Relaxed structures: Fm-3m LiBr(100) on R-3m KNdTe2(0001)

10 cells of LiBr(100) on 8 of KNdTe2(0001), with [011] along [1-100]; the film is strained by +3.4% and −4.5% in the plane and +0.4% along its normal. The learned potential PET-MAD placed the film on the substrate, for up to three pairs of terminations. DFT then relaxed up to 6 Å on each side of the interface, with the rest of the substrate held and the rest of the film rigid, and the same atoms of each slab alone.

The interface (70 Br, 24 K, 70 Li, 24 Nd and 48 Te atoms), relaxed in r2SCAN+rVV10:
236
Lattice="-6.8934 -3.9799 0 9.1912 -15.9197 0 0 0 57.6" pbc="T T F"
K 4.573 -15.936 7.207
K 2.275 -11.956 7.207
K -0.023 -7.976 7.207
K -2.321 -3.996 7.207
Te 4.618 -13.255 9.134
Te 2.321 -9.275 9.134
Te 0.023 -5.295 9.134
Te -2.275 -1.315 9.134
Te 2.274 -17.262 9.157
Te -0.024 -13.282 9.157
Te -2.321 -9.302 9.157
Te -4.619 -5.322 9.157
Nd 2.278 -14.606 10.97
Nd 6.91 -14.588 10.966
Nd -0.019 -10.626 10.97
Nd 4.612 -10.608 10.966
Nd -2.317 -6.646 10.97
Nd 2.315 -6.628 10.966
Nd -4.615 -2.666 10.97
Nd 0.017 -2.648 10.966
Te 4.596 -15.92 12.781
Te 2.298 -11.94 12.781
Te 6.893 -11.94 12.781
Te 0 -7.96 12.781
Te 4.596 -7.96 12.781
Te -2.298 -3.98 12.781
Te 2.298 -3.98 12.781
Te 0 0 12.781
K 2.298 -17.246 15.067
K 0 -13.266 15.067
K 4.596 -13.266 15.067
K -2.298 -9.287 15.067
K 2.298 -9.287 15.067
K -4.596 -5.307 15.067
K 0 -5.307 15.067
K -2.298 -1.327 15.067
Te 2.298 -14.593 17.353
Te 6.893 -14.593 17.353
Te 0 -10.613 17.353
Te 4.596 -10.613 17.353
Te -2.298 -6.633 17.353
Te 2.298 -6.633 17.353
Te -4.596 -2.653 17.353
Te 0 -2.653 17.353
Nd 4.596 -15.92 19.124
Nd 2.298 -11.94 19.124
Nd 6.893 -11.94 19.124
Nd 0 -7.96 19.124
Nd 4.596 -7.96 19.124
Nd -2.298 -3.98 19.124
Nd 2.298 -3.98 19.124
Nd 0 0 19.124
Te 2.298 -17.246 20.896
Te 0 -13.266 20.896
Te 4.596 -13.266 20.896
Te -2.298 -9.287 20.896
Te 2.298 -9.287 20.896
Te -4.596 -5.307 20.896
Te 0 -5.307 20.896
Te -2.298 -1.327 20.896
K 2.298 -14.593 23.182
K 6.893 -14.593 23.182
K 0 -10.613 23.182
K 4.596 -10.613 23.182
K -2.298 -6.633 23.182
K 2.298 -6.633 23.182
K -4.596 -2.653 23.182
K 0 -2.653 23.182
Te 4.596 -15.92 25.468
Te 2.298 -11.94 25.468
Te 6.893 -11.94 25.468
Te 0 -7.96 25.468
Te 4.596 -7.96 25.468
Te -2.298 -3.98 25.468
Te 2.298 -3.98 25.468
Te 0 0 25.468
Nd 2.281 -17.252 27.223
Nd -0.015 -13.271 27.228
Nd -2.309 -9.296 27.229
Nd -4.609 -5.318 27.223
Nd 4.616 -13.252 27.259
Nd 2.319 -9.274 27.261
Nd 0.023 -5.295 27.26
Nd -2.275 -1.314 27.257
Te 2.265 -14.61 29.014
Te 6.937 -14.566 29.036
Te -0.028 -10.629 29.016
Te 4.64 -10.584 29.043
Te -2.328 -6.653 29.014
Te 2.345 -6.608 29.044
Te -4.632 -2.675 29.009
Te 0.045 -2.629 29.037
K 4.6 -15.926 30.901
K 2.32 -11.938 30.927
K 0.015 -7.942 30.93
K -2.301 -3.971 30.904
Br 2.914 -17.332 33.805
Li 8.979 -15.972 33.783
Br 6.285 -15.396 33.841
Br 1.054 -14.145 33.826
Li 7.132 -12.782 33.81
Br 4.42 -12.219 33.816
Br -0.794 -10.996 33.847
Li 5.272 -9.613 33.802
Br 2.557 -9.063 33.78
Br -2.602 -7.828 33.83
Li 3.436 -6.439 33.8
Br 0.748 -5.878 33.811
Br -4.424 -4.625 33.806
Li 1.622 -3.247 33.81
Br -1.064 -2.672 33.838
Li 5.504 -17.982 34.129
Li 3.621 -14.744 34.161
Li 1.771 -11.584 34.231
Li -0.022 -8.476 34.237
Li -1.833 -5.31 34.172
Li 2.852 -17.385 36.55
Br 8.967 -15.976 36.577
Li 6.344 -15.372 36.559
Li 0.999 -14.206 36.559
Br 7.122 -12.794 36.582
Li 4.504 -12.19 36.562
Li -0.856 -11.033 36.567
Br 5.266 -9.621 36.587
Li 2.663 -9.003 36.565
Li -2.68 -7.844 36.56
Br 3.426 -6.44 36.587
Li 0.821 -5.815 36.564
Li -4.504 -4.648 36.55
Br 1.606 -3.247 36.582
Li -1.013 -2.629 36.558
Br 5.512 -17.971 36.67
Br 3.671 -14.784 36.681
Br 1.83 -11.602 36.708
Br -0.006 -8.424 36.71
Br -1.841 -5.24 36.685
Li 5.508 -17.973 39.355
Br 2.866 -17.376 39.355
Li 8.955 -15.983 39.355
Br 6.313 -15.386 39.355
Li 3.67 -14.789 39.355
Br 1.028 -14.192 39.355
Li 7.117 -12.799 39.355
Br 4.474 -12.202 39.355
Li 1.832 -11.605 39.355
Br -0.81 -11.008 39.355
Li 5.279 -9.615 39.355
Br 2.636 -9.018 39.355
Li -0.006 -8.421 39.355
Br -2.649 -7.824 39.355
Li 3.44 -6.431 39.355
Br 0.798 -5.834 39.355
Li -1.844 -5.237 39.355
Br -4.487 -4.64 39.355
Li 1.602 -3.247 39.355
Br -1.04 -2.65 39.355
Br 5.508 -17.973 42.087
Li 2.866 -17.376 42.087
Br 8.955 -15.983 42.087
Li 6.313 -15.386 42.087
Br 3.67 -14.789 42.087
Li 1.028 -14.192 42.087
Br 7.117 -12.799 42.087
Li 4.474 -12.202 42.087
Br 1.832 -11.605 42.087
Li -0.81 -11.008 42.087
Br 5.279 -9.615 42.087
Li 2.636 -9.018 42.087
Br -0.006 -8.421 42.087
Li -2.649 -7.824 42.087
Br 3.44 -6.431 42.087
Li 0.798 -5.834 42.087
Br -1.844 -5.237 42.087
Li -4.487 -4.64 42.087
Br 1.602 -3.247 42.087
Li -1.04 -2.65 42.087
Li 5.508 -17.973 44.819
Br 2.866 -17.376 44.819
Li 8.955 -15.983 44.819
Br 6.313 -15.386 44.819
Li 3.67 -14.789 44.819
Br 1.028 -14.192 44.819
Li 7.117 -12.799 44.819
Br 4.474 -12.202 44.819
Li 1.832 -11.605 44.819
Br -0.81 -11.008 44.819
Li 5.279 -9.615 44.819
Br 2.636 -9.018 44.819
Li -0.006 -8.421 44.819
Br -2.649 -7.824 44.819
Li 3.44 -6.431 44.819
Br 0.798 -5.834 44.819
Li -1.844 -5.237 44.819
Br -4.487 -4.64 44.819
Li 1.602 -3.247 44.819
Br -1.04 -2.65 44.819
Br 5.512 -17.974 47.507
Br 8.959 -15.984 47.507
Br 3.674 -14.79 47.507
Br 7.12 -12.8 47.507
Br 1.835 -11.606 47.507
Br 5.282 -9.616 47.507
Br -0.003 -8.422 47.507
Br 3.444 -6.432 47.507
Br -1.841 -5.238 47.507
Br 1.606 -3.248 47.507
Li 2.882 -17.368 47.588
Li 6.329 -15.378 47.588
Li 1.044 -14.184 47.588
Li 4.491 -12.194 47.588
Li -0.794 -11 47.588
Li 2.653 -9.01 47.588
Li -2.632 -7.816 47.588
Li 0.814 -5.826 47.588
Li -4.471 -4.632 47.588
Li -1.024 -2.642 47.588
Li 5.511 -17.973 50.07
Li 8.958 -15.983 50.07
Li 3.673 -14.789 50.07
Li 7.12 -12.799 50.07
Li 1.835 -11.605 50.07
Li 5.282 -9.615 50.07
Li -0.003 -8.421 50.07
Li 3.443 -6.431 50.07
Li -1.841 -5.237 50.07
Li 1.605 -3.247 50.07
Br 2.867 -17.38 50.307
Br 6.313 -15.39 50.307
Br 1.028 -14.196 50.307
Br 4.475 -12.206 50.307
Br -0.81 -11.012 50.307
Br 2.637 -9.022 50.307
Br -2.648 -7.828 50.307
Br 0.798 -5.838 50.307
Br -4.486 -4.644 50.307
Br -1.04 -2.654 50.307

The strained slab of Fm-3m LiBr(100) alone (70 Br and 70 Li atoms), relaxed in r2SCAN+rVV10:
140
Lattice="-6.8934 -3.9799 0 9.1912 -15.9197 0 0 0 30.24" pbc="T T F"
Br 2.883 -17.369 6.898
Br 6.324 -15.374 6.9
Br 1.045 -14.18 6.898
Br 4.493 -12.189 6.902
Br -0.797 -11.001 6.896
Br 2.648 -9.008 6.902
Br -2.627 -7.809 6.902
Br 0.821 -5.818 6.898
Br -4.464 -4.628 6.902
Br -1.023 -2.633 6.9
Li 5.524 -17.966 7.141
Li 8.969 -15.979 7.145
Li 3.684 -14.783 7.144
Li 7.135 -12.787 7.146
Li 1.855 -11.597 7.137
Li 5.295 -9.598 7.143
Li 0.015 -8.409 7.144
Li 3.46 -6.412 7.145
Li -1.825 -5.225 7.144
Li 1.624 -3.231 7.144
Li 2.896 -17.352 9.61
Li 6.33 -15.367 9.602
Li 1.042 -14.171 9.607
Li 4.493 -12.181 9.602
Li -0.787 -10.994 9.603
Li 2.65 -9.001 9.608
Li -2.632 -7.811 9.605
Li 0.813 -5.813 9.605
Li -4.467 -4.621 9.61
Li -1.024 -2.626 9.615
Br 5.522 -17.96 9.702
Br 8.97 -15.971 9.704
Br 3.687 -14.775 9.703
Br 7.136 -12.786 9.704
Br 1.845 -11.596 9.7
Br 5.295 -9.602 9.703
Br 0.008 -8.41 9.704
Br 3.458 -6.418 9.703
Br -1.828 -5.222 9.704
Br 1.621 -3.234 9.703
Li 5.522 -17.959 12.392
Br 2.88 -17.363 12.392
Li 8.969 -15.97 12.392
Br 6.327 -15.373 12.392
Li 3.684 -14.775 12.392
Br 1.042 -14.178 12.392
Li 7.131 -12.786 12.392
Br 4.489 -12.189 12.392
Li 1.846 -11.592 12.392
Br -0.796 -10.995 12.392
Li 5.293 -9.602 12.392
Br 2.65 -9.005 12.392
Li 0.008 -8.408 12.392
Br -2.635 -7.811 12.392
Li 3.454 -6.418 12.392
Br 0.812 -5.821 12.392
Li -1.83 -5.224 12.392
Br -4.473 -4.627 12.392
Li 1.616 -3.234 12.392
Br -1.026 -2.637 12.392
Br 5.522 -17.959 15.124
Li 2.88 -17.363 15.124
Br 8.969 -15.97 15.124
Li 6.327 -15.373 15.124
Br 3.684 -14.775 15.124
Li 1.042 -14.178 15.124
Br 7.131 -12.786 15.124
Li 4.489 -12.189 15.124
Br 1.846 -11.592 15.124
Li -0.796 -10.995 15.124
Br 5.293 -9.602 15.124
Li 2.65 -9.005 15.124
Br 0.008 -8.408 15.124
Li -2.635 -7.811 15.124
Br 3.454 -6.418 15.124
Li 0.812 -5.821 15.124
Br -1.83 -5.224 15.124
Li -4.473 -4.627 15.124
Br 1.616 -3.234 15.124
Li -1.026 -2.637 15.124
Li 5.522 -17.959 17.856
Br 2.88 -17.363 17.856
Li 8.969 -15.97 17.856
Br 6.327 -15.373 17.856
Li 3.684 -14.775 17.856
Br 1.042 -14.178 17.856
Li 7.131 -12.786 17.856
Br 4.489 -12.189 17.856
Li 1.846 -11.592 17.856
Br -0.796 -10.995 17.856
Li 5.293 -9.602 17.856
Br 2.65 -9.005 17.856
Li 0.008 -8.408 17.856
Br -2.635 -7.811 17.856
Li 3.454 -6.418 17.856
Br 0.812 -5.821 17.856
Li -1.83 -5.224 17.856
Br -4.473 -4.627 17.856
Li 1.616 -3.234 17.856
Br -1.026 -2.637 17.856
Br 5.526 -17.96 20.544
Br 8.973 -15.97 20.544
Br 3.688 -14.776 20.544
Br 7.134 -12.786 20.544
Br 1.849 -11.592 20.544
Br 5.296 -9.602 20.544
Br 0.011 -8.409 20.544
Br 3.458 -6.419 20.544
Br -1.827 -5.225 20.544
Br 1.62 -3.235 20.544
Li 2.896 -17.354 20.625
Li 6.343 -15.364 20.625
Li 1.058 -14.17 20.625
Li 4.505 -12.18 20.625
Li -0.78 -10.986 20.625
Li 2.667 -8.996 20.625
Li -2.618 -7.802 20.625
Li 0.828 -5.812 20.625
Li -4.457 -4.618 20.625
Li -1.01 -2.628 20.625
Li 5.526 -17.959 23.107
Li 8.972 -15.969 23.107
Li 3.687 -14.775 23.107
Li 7.134 -12.785 23.107
Li 1.849 -11.591 23.107
Li 5.296 -9.601 23.107
Li 0.011 -8.407 23.107
Li 3.457 -6.418 23.107
Li -1.827 -5.223 23.107
Li 1.619 -3.233 23.107
Br 2.881 -17.366 23.344
Br 6.327 -15.376 23.344
Br 1.042 -14.182 23.344
Br 4.489 -12.192 23.344
Br -0.796 -10.998 23.344
Br 2.651 -9.008 23.344
Br -2.634 -7.814 23.344
Br 0.813 -5.824 23.344
Br -4.472 -4.63 23.344
Br -1.026 -2.64 23.344
